Relaxed point defects in MoGeFe (F-43m)

Each is one defect in a periodic cell, named by the atoms that it adds and removes. Nearby atoms may have rearranged, and its site needn't be the most stable one. Unless it was free, the lattice is the bulk crystal's, which may come from another functional.

One interstitial Fe atom (Fe17Ge16Mo16, charge +5, atomic moments summing to 5 μB), relaxed in r2SCAN:
49
Lattice="-5.5808 5.5808 -5.5808 5.5808 5.5808 -5.5808 -5.5808 -5.5808 -5.5808" pbc="T T T"
Ge -5.556 5.529 -13.905
Fe -4.183 4.189 -12.565
Mo -5.585 0.002 -11.161
Mo -8.366 2.785 -11.161
Ge -5.604 2.79 -11.158
Mo -2.874 2.849 -11.24
Ge -2.789 5.596 -11.157
Mo -2.788 8.347 -11.164
Ge 0 8.353 -11.156
Fe -4.16 1.396 -9.765
Fe -1.394 1.389 -9.782
Fe 1.375 1.391 -9.766
Fe -6.974 4.181 -9.771
Fe -1.395 4.184 -9.769
Fe -4.185 6.974 -9.768
Fe -1.392 9.763 -9.77
Mo -8.365 0.001 -8.373
Ge -5.603 -0.004 -8.373
Ge -8.348 2.792 -8.372
Mo -5.586 2.785 -8.373
Mo -2.789 5.601 -8.369
Ge 0.002 5.593 -8.375
Mo 0 8.347 -8.369
Ge -2.789 8.355 -8.375
Mo -2.872 -0.06 -8.295
Ge -2.812 2.839 -8.325
Mo 0.083 2.846 -8.297
Fe -4.183 -1.407 -6.975
Fe -6.975 1.393 -6.984
Fe -1.394 1.393 -6.979
Fe -4.185 4.177 -6.984
Fe 1.397 4.193 -6.974
Fe -1.393 6.973 -6.973
Mo -5.495 5.518 -5.661
Ge -5.552 -2.738 -5.627
Mo -5.581 0.021 -5.583
Ge -2.79 -0.002 -5.562
Mo -0.005 0.006 -5.569
Mo -2.784 2.781 -5.569
Ge 0.002 2.789 -5.563
Ge 2.761 5.525 -5.628
Ge -2.765 5.578 -5.577
Fe -4.181 1.392 -4.187
Fe -1.394 4.185 -4.19
Mo -2.78 0.005 -2.803
Ge -0.001 0 -2.81
Ge -2.787 2.787 -2.809
Mo -0.008 2.781 -2.803
Fe -1.393 1.392 -1.393

Mo in place of one Fe atom (Fe15Ge16Mo17, charge +2), loosely relaxed in r2SCAN:
48
Lattice="-5.5808 5.5808 -5.5808 5.5808 5.5808 -5.5808 -5.5808 -5.5808 -5.5808" pbc="T T T"
Ge -5.653 5.411 -13.876
Mo -2.775 5.541 -13.932
Fe -4.185 4.141 -12.54
Ge -5.597 2.771 -11.164
Mo -2.812 2.759 -11.188
Ge -2.794 5.568 -11.158
Mo -2.782 8.364 -11.158
Ge -8.407 0.023 -11.139
Mo -5.577 5.545 -11.147
Ge 0.005 8.359 -11.148
Fe -4.209 1.383 -9.782
Fe -6.958 4.195 -9.77
Fe -1.369 4.174 -9.792
Fe -4.173 6.951 -9.764
Fe -1.425 9.723 -9.77
Mo 1.172 1.514 -9.657
Ge -5.597 0 -8.391
Mo -2.811 -0.023 -8.402
Mo -5.58 2.784 -8.379
Ge -2.851 2.765 -8.397
Mo -2.782 5.566 -8.382
Ge 0.016 5.642 -8.398
Mo -0.009 8.326 -8.376
Ge 2.769 8.367 -8.39
Ge -8.309 2.836 -8.324
Mo -0.224 3.024 -8.13
Fe -4.184 -1.376 -7.025
Fe -6.958 1.392 -6.966
Fe -1.378 1.372 -6.977
Fe -4.213 4.177 -6.99
Fe -1.42 6.975 -6.985
Fe 1.371 4.219 -6.942
Ge -5.655 -2.716 -5.763
Mo -2.774 -2.769 -5.623
Mo -5.576 0.015 -5.618
Ge -2.796 0.002 -5.592
Mo -2.783 2.784 -5.597
Mo -5.602 5.515 -5.649
Mo -0.005 5.578 -5.586
Ge 2.793 5.574 -5.588
Ge 0.015 2.764 -5.516
Fe -4.176 1.4 -4.212
Fe -1.42 4.182 -4.191
Mo -2.783 0.002 -2.798
Ge 0.004 0.014 -2.804
Mo -0.01 2.789 -2.841
Ge 2.77 2.773 -2.796
Fe -1.428 1.393 -1.444

Mo in place of one Fe atom (Fe15Ge16Mo17, charge +4), loosely relaxed in r2SCAN:
48
Lattice="-5.5808 5.5808 -5.5808 5.5808 5.5808 -5.5808 -5.5808 -5.5808 -5.5808" pbc="T T T"
Ge -5.557 5.603 -13.945
Fe -4.205 4.122 -12.564
Mo -8.314 2.841 -11.367
Ge -5.586 2.74 -11.192
Mo -2.802 2.759 -11.191
Ge -2.846 5.552 -11.164
Mo -11.118 0.041 -11.126
Ge -8.352 0.033 -11.13
Fe -4.198 1.357 -9.807
Fe -1.451 4.179 -9.8
Fe -4.221 6.939 -9.782
Fe -1.384 9.776 -9.786
Mo 1.82 1.83 -9.328
Ge -5.584 -0.029 -8.423
Mo -2.803 -0.027 -8.404
Mo -5.477 2.728 -8.439
Ge -2.848 2.771 -8.391
Ge -5.599 5.557 -8.369
Mo -2.818 5.562 -8.385
Ge -0.029 5.581 -8.426
Ge -2.808 8.348 -8.428
Mo -0.02 8.362 -8.405
Mo -8.313 -0.21 -8.322
Mo -0.229 2.853 -8.312
Ge -7.884 3.256 -7.913
Fe -4.204 -1.401 -7.039
Fe -7.025 1.363 -7.026
Fe -1.454 1.364 -6.985
Fe 1.371 4.119 -7.047
Fe -4.191 4.198 -6.967
Fe -1.4 6.952 -7.032
Ge -5.554 -2.782 -5.559
Mo -5.627 -0.013 -5.627
Ge -2.845 -0.003 -5.609
Mo -0.045 -0.043 -5.599
Ge -0.029 2.737 -5.583
Ge -5.601 2.796 -5.608
Mo -2.818 2.779 -5.603
Mo 0.006 5.536 -5.629
Ge 2.798 5.554 -5.609
Mo 2.727 2.727 -5.492
Fe -1.438 -1.436 -4.218
Fe -4.223 1.384 -4.227
Fe -1.398 4.133 -4.213
Mo -2.852 0.094 -2.858
Ge -2.81 2.733 -2.816
Mo -0.018 2.759 -2.803
Fe -1.385 1.378 -1.39

Mo in place of one Fe atom (Fe15Ge16Mo17, charge +1, atomic moments summing to 1 μB), loosely relaxed in r2SCAN:
48
Lattice="-5.5808 5.5808 -5.5808 5.5808 5.5808 -5.5808 -5.5808 -5.5808 -5.5808" pbc="T T T"
Ge -2.811 2.789 -13.95
Ge -5.646 5.509 -13.858
Mo -2.765 5.534 -13.908
Fe -4.204 4.149 -12.531
Fe -1.396 6.976 -12.547
Mo -2.811 2.798 -11.171
Ge -2.816 5.595 -11.16
Ge -2.804 0.012 -11.149
Ge -5.598 2.785 -11.146
Mo -5.596 5.556 -11.142
Ge -0.008 8.343 -11.145
Fe -4.199 1.394 -9.772
Mo 1.311 1.38 -9.786
Fe -1.435 4.224 -9.783
Fe -1.425 9.726 -9.768
Ge -5.6 0.011 -8.375
Mo -2.813 -0.01 -8.372
Mo -5.584 2.786 -8.375
Ge -2.802 2.782 -8.375
Mo -2.796 5.573 -8.387
Ge -0.005 5.602 -8.388
Mo 2.78 5.579 -8.369
Mo -0.021 8.36 -8.361
Ge -8.338 2.811 -8.339
Mo -0.042 2.878 -8.302
Fe -4.204 -1.369 -7.017
Fe -1.432 1.382 -6.954
Fe -4.212 4.159 -7.007
Fe 1.374 4.205 -6.959
Fe -1.388 6.97 -7.002
Ge -5.647 -2.709 -5.656
Mo -5.643 5.476 -5.674
Mo -2.765 -2.743 -5.626
Mo -5.598 0.015 -5.598
Ge -2.813 0.005 -5.571
Mo -2.808 2.79 -5.584
Ge -0.005 2.763 -5.567
Mo 2.788 2.802 -5.576
Ge -2.751 5.552 -5.613
Mo -0.004 5.58 -5.588
Fe -1.393 -1.378 -4.18
Fe -4.19 1.396 -4.191
Fe 1.385 1.393 -4.191
Fe -1.389 4.16 -4.206
Ge -0.003 0.019 -2.805
Mo -0.021 2.811 -2.815
Ge 2.767 2.781 -2.784
Fe -1.422 1.399 -1.435

Mo in place of one Ge atom (Fe16Ge15Mo17, charge -2), relaxed in r2SCAN:
48
Lattice="-5.5808 5.5808 -5.5808 5.5808 5.5808 -5.5808 -5.5808 -5.5808 -5.5808" pbc="T T T"
Mo -2.774 5.577 -13.919
Fe -4.184 4.178 -12.567
Fe -1.343 6.882 -12.476
Mo -5.616 0.01 -11.156
Ge -5.573 2.801 -11.167
Mo -2.796 2.776 -11.16
Ge 0.004 2.782 -11.154
Mo -2.785 8.334 -11.164
Ge -8.402 0.03 -11.134
Ge -2.795 5.558 -11.144
Fe -4.187 1.379 -9.788
Fe -1.422 4.173 -9.758
Fe 1.398 1.444 -9.722
Ge -5.572 -0.005 -8.368
Mo -2.796 0.008 -8.391
Ge 0.003 0.01 -8.383
Mo -8.294 2.801 -8.361
Mo -5.612 2.782 -8.378
Ge -2.821 2.791 -8.375
Mo -0.051 2.799 -8.368
Ge -5.575 5.583 -8.386
Mo -2.795 5.572 -8.363
Ge -0.002 5.582 -8.371
Ge -2.784 8.372 -8.379
Mo 0.004 8.374 -8.377
Fe -4.184 -1.402 -6.99
Fe -1.423 1.407 -6.993
Fe -4.19 4.2 -6.966
Fe 1.366 4.157 -7.009
Fe -1.394 6.974 -6.978
Mo -2.778 -2.753 -5.589
Mo -5.564 -0.023 -5.564
Ge -2.793 0.022 -5.607
Mo 0.017 0.021 -5.609
Ge -5.575 2.782 -5.58
Mo -2.796 2.803 -5.595
Ge -0.002 2.793 -5.583
Ge 2.762 5.554 -5.611
Mo 5.543 5.565 -5.602
Fe -1.353 -1.313 -4.279
Fe -4.185 1.398 -4.189
Fe 1.396 1.395 -4.192
Fe -1.393 4.19 -4.194
Fe 4.193 4.194 -4.201
Mo -2.788 0.003 -2.835
Ge -2.784 2.789 -2.793
Mo 0.003 2.788 -2.794
Fe -1.389 1.388 -1.394

Mo in place of one Ge atom (Fe16Ge15Mo17, charge +1, atomic moments summing to 1 μB), relaxed in r2SCAN:
48
Lattice="-5.5808 5.5808 -5.5808 5.5808 5.5808 -5.5808 -5.5808 -5.5808 -5.5808" pbc="T T T"
Fe -4.19 4.186 -12.555
Mo -5.61 0.017 -11.15
Ge -5.582 2.794 -11.162
Mo -2.792 2.79 -11.165
Mo -5.554 5.597 -11.183
Ge -2.774 5.596 -11.181
Ge -8.39 0.017 -11.149
Fe -4.175 1.384 -9.782
Fe -1.409 4.196 -9.782
Fe -4.192 6.968 -9.775
Fe 1.413 1.448 -9.717
Fe -6.995 4.133 -9.718
Mo -8.372 -0.056 -8.378
Ge -5.582 0.003 -8.372
Mo -2.792 0.002 -8.376
Ge -0.001 0.002 -8.376
Mo -5.496 2.791 -8.377
Ge -2.791 2.791 -8.373
Mo -0.088 2.788 -8.378
Mo 2.79 2.793 -8.37
Mo -2.791 5.579 -8.376
Ge -0.001 5.579 -8.372
Mo -0.001 8.371 -8.376
Fe -4.19 -1.39 -6.98
Fe -6.995 1.446 -7.035
Fe -1.411 1.384 -6.97
Fe 1.412 4.134 -7.035
Fe -4.17 4.196 -6.971
Fe -1.392 6.97 -6.979
Ge -5.581 -2.793 -5.581
Mo -2.791 -2.791 -5.638
Mo -5.554 -0.017 -5.569
Ge -2.774 -0.016 -5.568
Ge -5.582 2.789 -5.586
Mo -2.791 2.791 -5.588
Ge -0.001 2.793 -5.587
Ge 2.772 5.566 -5.6
Mo 5.552 5.565 -5.601
Mo 2.789 2.79 -5.528
Fe -4.192 1.392 -4.198
Fe -1.391 4.188 -4.197
Fe 4.189 4.193 -4.193
Ge 0 -0.001 -2.795
Mo -2.792 0.057 -2.797
Ge -2.791 2.791 -2.793
Mo -0.001 2.79 -2.795
Ge 2.789 2.791 -2.794
Fe -1.392 1.394 -1.393

Mo in place of one Ge atom (Fe16Ge15Mo17, charge -1, atomic moments summing to 1 μB), loosely relaxed in r2SCAN:
48
Lattice="-5.5808 5.5808 -5.5808 5.5808 5.5808 -5.5808 -5.5808 -5.5808 -5.5808" pbc="T T T"
Mo -2.783 5.559 -13.941
Fe -4.186 4.182 -12.564
Mo -5.611 0.013 -11.155
Ge -5.576 2.799 -11.165
Mo -2.792 2.783 -11.163
Mo -5.553 5.601 -11.189
Ge -2.782 5.577 -11.162
Ge -8.4 0.024 -11.141
Mo -2.791 8.354 -11.145
Fe -4.176 1.382 -9.785
Fe -6.949 4.207 -9.795
Fe -1.415 4.186 -9.773
Fe 1.384 1.436 -9.73
Ge -5.575 -0.002 -8.37
Mo -2.793 0.004 -8.383
Ge -0.002 0.003 -8.382
Mo -8.339 2.795 -8.366
Mo -5.548 2.786 -8.376
Ge -2.803 2.791 -8.374
Mo -0.064 2.796 -8.372
Ge -5.576 5.582 -8.382
Mo -2.791 5.577 -8.369
Ge -0.004 5.584 -8.372
Ge -2.787 8.372 -8.377
Mo -0.001 8.372 -8.376
Fe -4.185 -1.398 -6.985
Fe -6.941 1.365 -6.956
Fe -1.416 1.392 -6.979
Fe -4.175 4.199 -6.968
Fe 1.367 4.157 -7.012
Fe -1.396 6.975 -6.976
Ge -5.582 -2.798 -5.581
Mo -2.787 -2.774 -5.603
Mo -5.556 -0.023 -5.565
Ge -2.782 0.003 -5.587
Ge -5.576 2.785 -5.582
Mo -2.792 2.797 -5.59
Ge -0.003 2.794 -5.582
Ge 2.762 5.559 -5.606
Mo 5.546 5.565 -5.602
Fe -4.186 1.396 -4.191
Fe 1.394 1.393 -4.193
Fe -1.395 4.192 -4.194
Fe 4.187 4.191 -4.2
Mo -2.794 0.022 -2.814
Ge -2.787 2.79 -2.793
Mo -0.001 2.79 -2.795
Fe -1.394 1.388 -1.396

Fe in place of one Mo atom (Fe17Ge16Mo15, charge +3, atomic moments summing to 1 μB), loosely relaxed in r2SCAN:
48
Lattice="-5.5808 5.5808 -5.5808 5.5808 5.5808 -5.5808 -5.5808 -5.5808 -5.5808" pbc="T T T"
Fe -4.185 4.159 -12.564
Ge -5.598 2.775 -11.171
Mo -2.813 2.777 -11.154
Ge -0.016 2.8 -11.167
Ge -2.809 5.566 -11.173
Mo -0.026 5.565 -11.177
Fe -1.317 9.822 -9.855
Fe 1.319 1.324 -9.837
Fe -4.202 1.389 -9.774
Fe -7.005 4.155 -9.792
Fe -1.422 4.174 -9.772
Fe -4.188 6.97 -9.787
Mo -8.392 -0.034 -8.392
Ge -5.599 -0.01 -8.387
Mo -2.817 0.011 -8.384
Ge -0.016 -0.007 -8.359
Ge 2.736 2.743 -8.421
Mo -5.627 2.776 -8.387
Ge -2.842 2.808 -8.355
Mo -0.047 2.773 -8.39
Mo 2.769 5.541 -8.39
Ge -5.597 5.552 -8.406
Mo -2.812 5.581 -8.382
Ge -0.018 5.56 -8.388
Mo 0.005 8.343 -8.375
Ge 2.809 8.317 -8.348
Fe -4.184 -1.403 -7.005
Fe -7.007 1.372 -7.008
Fe -1.424 1.391 -6.988
Fe 1.375 4.156 -7.007
Fe -1.401 6.973 -7.008
Fe -4.251 4.213 -6.947
Mo -2.811 -2.81 -5.614
Ge -2.809 -0.014 -5.593
Mo -0.026 -0.016 -5.595
Ge -5.597 2.753 -5.608
Mo -2.811 2.78 -5.58
Ge -0.019 2.773 -5.601
Mo 2.764 2.77 -5.624
Fe -5.569 5.571 -5.597
Ge -2.798 5.565 -5.597
Mo -0.028 5.564 -5.598
Ge 2.747 5.562 -5.598
Fe -4.188 1.374 -4.193
Fe -1.402 4.156 -4.19
Mo 0.002 2.785 -2.817
Ge 2.809 2.814 -2.845
Fe -1.32 1.311 -1.345

Fe in place of one Ge atom (Fe17Ge15Mo16, charge +2, atomic moments summing to 2.2 μB), loosely relaxed in r2SCAN:
48
Lattice="-5.5808 5.5808 -5.5808 5.5808 5.5808 -5.5808 -5.5808 -5.5808 -5.5808" pbc="T T T"
Ge -2.799 2.782 -13.941
Mo -2.797 5.536 -13.944
Ge -5.583 5.577 -13.931
Fe -1.453 7.028 -12.608
Fe -1.397 1.387 -12.536
Fe -4.198 4.177 -12.537
Mo -0.005 -0.003 -11.15
Mo -2.798 2.783 -11.15
Mo -5.59 5.568 -11.152
Ge -2.799 5.583 -11.161
Mo -0.008 5.573 -11.157
Ge -0.012 8.376 -11.155
Ge -8.378 0.004 -11.141
Ge -5.594 2.772 -11.15
Ge -0.002 2.795 -11.15
Fe -1.395 -1.389 -9.761
Fe -4.189 1.381 -9.765
Fe -1.408 4.184 -9.765
Fe -4.203 6.954 -9.761
Fe 1.38 6.967 -9.77
Fe 1.445 1.453 -9.693
Fe -7.04 4.113 -9.694
Ge -5.592 -0.006 -8.373
Mo -2.797 -0.005 -8.363
Mo -5.539 2.782 -8.363
Ge -2.798 2.783 -8.361
Mo -0.058 2.782 -8.363
Fe 2.783 2.783 -8.363
Mo -2.799 5.569 -8.363
Ge -0.005 5.573 -8.373
Mo 2.78 5.609 -8.364
Mo -0.008 8.365 -8.364
Fe -4.197 -1.393 -6.97
Fe -1.411 1.38 -6.96
Fe 1.436 4.119 -7.027
Fe -4.185 4.184 -6.961
Fe -1.399 6.958 -6.97
Mo -2.798 -2.798 -5.61
Ge -2.799 -0.018 -5.56
Mo -2.799 2.783 -5.576
Ge -0.004 2.771 -5.573
Mo -0.009 5.573 -5.575
Ge 2.783 5.564 -5.581
Mo 2.782 2.782 -5.538
Fe -1.397 4.179 -4.188
Ge -0.014 -0.011 -2.768
Mo -0.009 2.781 -2.782
Ge 2.783 2.783 -2.786

Fe in place of one Ge atom (Fe17Ge15Mo16, charge -2, atomic moments summing to 2.1 μB), relaxed in r2SCAN:
48
Lattice="-5.5808 5.5808 -5.5808 5.5808 5.5808 -5.5808 -5.5808 -5.5808 -5.5808" pbc="T T T"
Mo -2.791 5.626 -13.946
Fe -4.182 4.184 -12.563
Fe -1.351 6.925 -12.509
Ge -8.379 0.014 -11.151
Ge -5.581 2.795 -11.165
Mo -2.797 2.781 -11.165
Mo -5.565 5.59 -11.176
Ge -2.786 5.572 -11.157
Mo -2.795 8.357 -11.211
Ge 0.001 8.37 -11.158
Fe -4.187 1.385 -9.782
Fe 1.354 1.395 -9.769
Fe -1.412 4.177 -9.763
Fe -4.181 6.976 -9.775
Fe -1.388 9.77 -9.777
Ge -5.581 -0.002 -8.372
Mo -2.798 0.003 -8.385
Ge -0.004 -0.003 -8.365
Fe -8.311 2.792 -8.374
Mo -5.638 2.789 -8.375
Ge -2.817 2.79 -8.375
Mo -0.017 2.792 -8.375
Mo -2.797 5.576 -8.369
Ge -0.006 5.587 -8.385
Ge -2.782 8.373 -8.377
Mo 0.006 8.372 -8.375
Fe -4.181 -1.397 -6.983
Fe -1.413 1.403 -6.989
Fe -4.186 4.194 -6.972
Fe 1.349 4.188 -6.978
Fe -1.392 6.976 -6.98
Ge -5.584 -2.782 -5.586
Mo -5.567 -0.009 -5.576
Ge -2.784 0.006 -5.591
Mo -2.797 2.798 -5.591
Ge -0.006 2.78 -5.578
Mo 0.002 5.58 -5.588
Ge 2.786 5.569 -5.596
Mo -2.794 -2.78 -5.539
Fe -1.354 -1.345 -4.237
Fe -4.18 1.393 -4.19
Fe -1.39 4.189 -4.193
Mo -2.797 -0.044 -2.81
Ge 0.002 0.006 -2.796
Ge -2.782 2.791 -2.793
Mo 0.005 2.791 -2.795
Fe -1.39 1.393 -1.398
Mo -0.004 -0.001 -0.006

Fe in place of one Ge atom (Fe17Ge15Mo16, charge +3, atomic moments summing to 1.1 μB), relaxed in r2SCAN:
48
Lattice="-5.5808 5.5808 -5.5808 5.5808 5.5808 -5.5808 -5.5808 -5.5808 -5.5808" pbc="T T T"
Mo -5.588 2.787 -13.942
Mo -2.791 5.529 -13.937
Fe -1.4 1.391 -12.539
Fe -4.194 4.173 -12.54
Mo -5.594 -0.004 -11.151
Mo -0.008 -0.001 -11.153
Mo -5.589 5.565 -11.155
Ge -2.797 5.586 -11.157
Mo -0.004 5.569 -11.153
Ge -0.01 8.375 -11.152
Ge -8.379 0.002 -11.136
Ge -5.595 2.775 -11.143
Mo -2.798 2.782 -11.148
Ge -0.001 2.792 -11.143
Fe -1.392 -1.389 -9.764
Fe -4.187 1.38 -9.768
Fe -1.41 4.184 -9.769
Fe -4.205 6.953 -9.765
Fe 1.38 6.968 -9.771
Fe 1.452 1.454 -9.704
Fe -7.048 4.111 -9.704
Ge -5.589 -0.01 -8.374
Mo -2.798 -0.005 -8.363
Ge 0.002 0.006 -8.356
Mo -5.523 2.772 -8.359
Ge -2.798 2.784 -8.357
Mo -0.074 2.794 -8.359
Ge -5.599 5.561 -8.354
Mo -2.8 5.57 -8.363
Ge -0.008 5.577 -8.375
Mo 2.774 5.617 -8.356
Ge 2.782 8.363 -8.365
Fe 2.783 2.783 -8.322
Fe -4.192 -1.398 -6.977
Fe -7.015 1.431 -7.021
Fe -1.413 1.376 -6.961
Fe 1.417 4.135 -7.02
Fe -4.182 4.188 -6.961
Fe -1.404 6.963 -6.976
Mo -2.798 -2.799 -5.64
Ge -2.799 -0.017 -5.555
Mo -2.799 2.782 -5.576
Ge -0.006 2.772 -5.571
Ge 2.782 5.562 -5.576
Mo 2.782 2.782 -5.546
Fe -1.397 4.176 -4.189
Mo -0.009 2.778 -2.78
Ge 2.782 2.783 -2.803

Fe in place of one Ge atom (Fe17Ge15Mo16, charge +1, atomic moments summing to 3.2 μB), loosely relaxed in r2SCAN:
48
Lattice="-5.5808 5.5808 -5.5808 5.5808 5.5808 -5.5808 -5.5808 -5.5808 -5.5808" pbc="T T T"
Mo -5.589 2.785 -13.945
Ge -2.799 2.782 -13.942
Mo -2.795 5.558 -13.945
Fe -1.399 1.387 -12.54
Fe -4.197 4.177 -12.54
Mo -5.589 -0.006 -11.153
Mo -0.009 -0.006 -11.153
Mo -8.378 2.782 -11.169
Ge -5.589 2.772 -11.151
Mo -2.798 2.782 -11.154
Ge -0.006 2.794 -11.151
Mo -5.588 5.571 -11.154
Ge -2.796 5.583 -11.16
Mo -0.008 5.571 -11.154
Ge -0.008 8.375 -11.152
Ge -8.381 0.002 -11.142
Fe -1.397 -1.393 -9.761
Fe -4.184 1.379 -9.767
Fe -1.413 4.186 -9.767
Fe -4.201 6.958 -9.761
Fe 1.381 6.966 -9.766
Fe 1.407 1.429 -9.716
Fe -7.003 4.137 -9.717
Ge -5.587 -0.007 -8.372
Mo -2.796 -0.009 -8.364
Mo -5.533 2.783 -8.363
Ge -2.798 2.783 -8.361
Mo -0.063 2.781 -8.364
Fe 2.783 2.783 -8.362
Mo -2.8 5.573 -8.363
Ge -0.009 5.574 -8.373
Mo 2.779 5.588 -8.364
Ge -0.006 -0.006 -8.35
Fe -4.196 -1.396 -6.969
Fe -6.999 1.426 -7.007
Fe -1.415 1.378 -6.959
Fe 1.402 4.14 -7.006
Fe -4.181 4.186 -6.959
Fe -1.4 6.962 -6.969
Ge -2.797 -0.017 -5.561
Mo -2.799 2.782 -5.572
Ge -0.009 2.772 -5.571
Mo 2.781 2.782 -5.558
Ge 2.78 5.564 -5.58
Fe -1.398 4.179 -4.184
Ge -0.009 -0.008 -2.769
Mo -0.009 2.781 -2.782
Ge 2.782 2.783 -2.785

Fe in place of one Ge atom (Fe17Ge15Mo16, charge -1, atomic moments summing to 3.1 μB), relaxed in r2SCAN:
48
Lattice="-5.5808 5.5808 -5.5808 5.5808 5.5808 -5.5808 -5.5808 -5.5808 -5.5808" pbc="T T T"
Mo -2.794 5.598 -13.951
Fe -4.18 4.187 -12.561
Ge -8.376 0.014 -11.152
Ge -5.583 2.794 -11.165
Mo -2.795 2.783 -11.167
Mo -5.563 5.589 -11.174
Ge -2.78 5.582 -11.165
Mo -2.797 8.363 -11.194
Fe -4.178 1.382 -9.786
Fe 1.363 1.409 -9.75
Fe -6.953 4.196 -9.773
Fe -1.412 4.186 -9.773
Fe -4.182 6.975 -9.778
Fe -1.389 9.769 -9.779
Ge -5.581 -0.002 -8.375
Mo -2.796 -0.001 -8.383
Ge -0.006 -0.003 -8.364
Fe -8.348 2.792 -8.373
Mo -5.587 2.789 -8.376
Ge -2.809 2.791 -8.374
Mo -0.042 2.792 -8.375
Mo -2.796 5.582 -8.369
Ge -0.008 5.588 -8.386
Ge -2.782 8.372 -8.377
Mo 0.005 8.372 -8.376
Fe -4.18 -1.397 -6.979
Fe -6.951 1.383 -6.975
Fe -1.412 1.393 -6.979
Fe -4.178 4.198 -6.969
Fe 1.359 4.175 -6.998
Fe -1.392 6.977 -6.978
Ge -5.585 -2.783 -5.586
Mo -2.798 -2.784 -5.555
Mo -5.564 -0.009 -5.577
Ge -2.78 -0.002 -5.582
Ge -5.582 2.789 -5.581
Mo -2.796 2.797 -5.586
Ge -0.006 2.782 -5.579
Mo 0.004 5.581 -5.588
Ge 2.786 5.568 -5.597
Fe -4.181 1.393 -4.192
Fe -1.391 4.188 -4.192
Mo -2.8 -0.018 -2.804
Ge 0 0.004 -2.793
Ge -2.783 2.79 -2.793
Mo 0.005 2.79 -2.796
Fe -1.391 1.391 -1.398
Mo 0 0.001 -0.004

Fe in place of one Ge atom (Fe17Ge15Mo16, charge -3, atomic moments summing to 3 μB), relaxed in r2SCAN:
48
Lattice="-5.5808 5.5808 -5.5808 5.5808 5.5808 -5.5808 -5.5808 -5.5808 -5.5808" pbc="T T T"
Fe -4.188 4.187 -12.563
Mo -5.594 0.009 -11.157
Ge -5.579 2.794 -11.164
Mo -2.792 2.791 -11.163
Ge -0.005 2.787 -11.164
Mo -5.563 5.591 -11.176
Ge -2.784 5.583 -11.166
Mo -8.372 2.788 -11.111
Fe -4.179 1.396 -9.77
Fe 1.349 1.354 -9.811
Fe -6.934 4.222 -9.805
Fe -1.401 4.186 -9.772
Ge -5.579 -0.001 -8.372
Mo -2.793 0.006 -8.376
Ge -0.006 -0.001 -8.377
Mo -8.371 0.054 -8.379
Mo -5.63 2.788 -8.376
Ge -2.79 2.791 -8.374
Mo 0.051 2.794 -8.374
Fe 2.782 2.79 -8.374
Mo -2.79 5.574 -8.377
Ge -0.005 5.584 -8.373
Mo -0.002 8.371 -8.375
Fe -4.187 -1.397 -6.98
Fe -1.4 1.395 -6.981
Fe -4.179 4.184 -6.982
Fe -1.395 6.978 -6.982
Fe -6.931 1.36 -6.944
Fe 1.345 4.228 -6.938
Mo -5.565 -0.009 -5.576
Ge -2.782 -0.001 -5.582
Ge -5.578 2.79 -5.58
Mo -2.791 2.789 -5.593
Ge -0.005 2.791 -5.58
Mo 2.788 2.792 -5.639
Ge -2.798 5.581 -5.583
Ge 2.785 5.582 -5.583
Mo 5.564 5.569 -5.596
Fe -4.188 1.392 -4.191
Fe 1.392 1.394 -4.196
Fe -1.395 4.186 -4.19
Fe 4.187 4.185 -4.194
Mo -2.794 -0.054 -2.795
Ge 0.003 0.003 -2.795
Ge -2.792 2.79 -2.794
Mo -0.002 2.791 -2.795
Ge 2.789 2.791 -2.795
Fe -1.395 1.394 -1.401
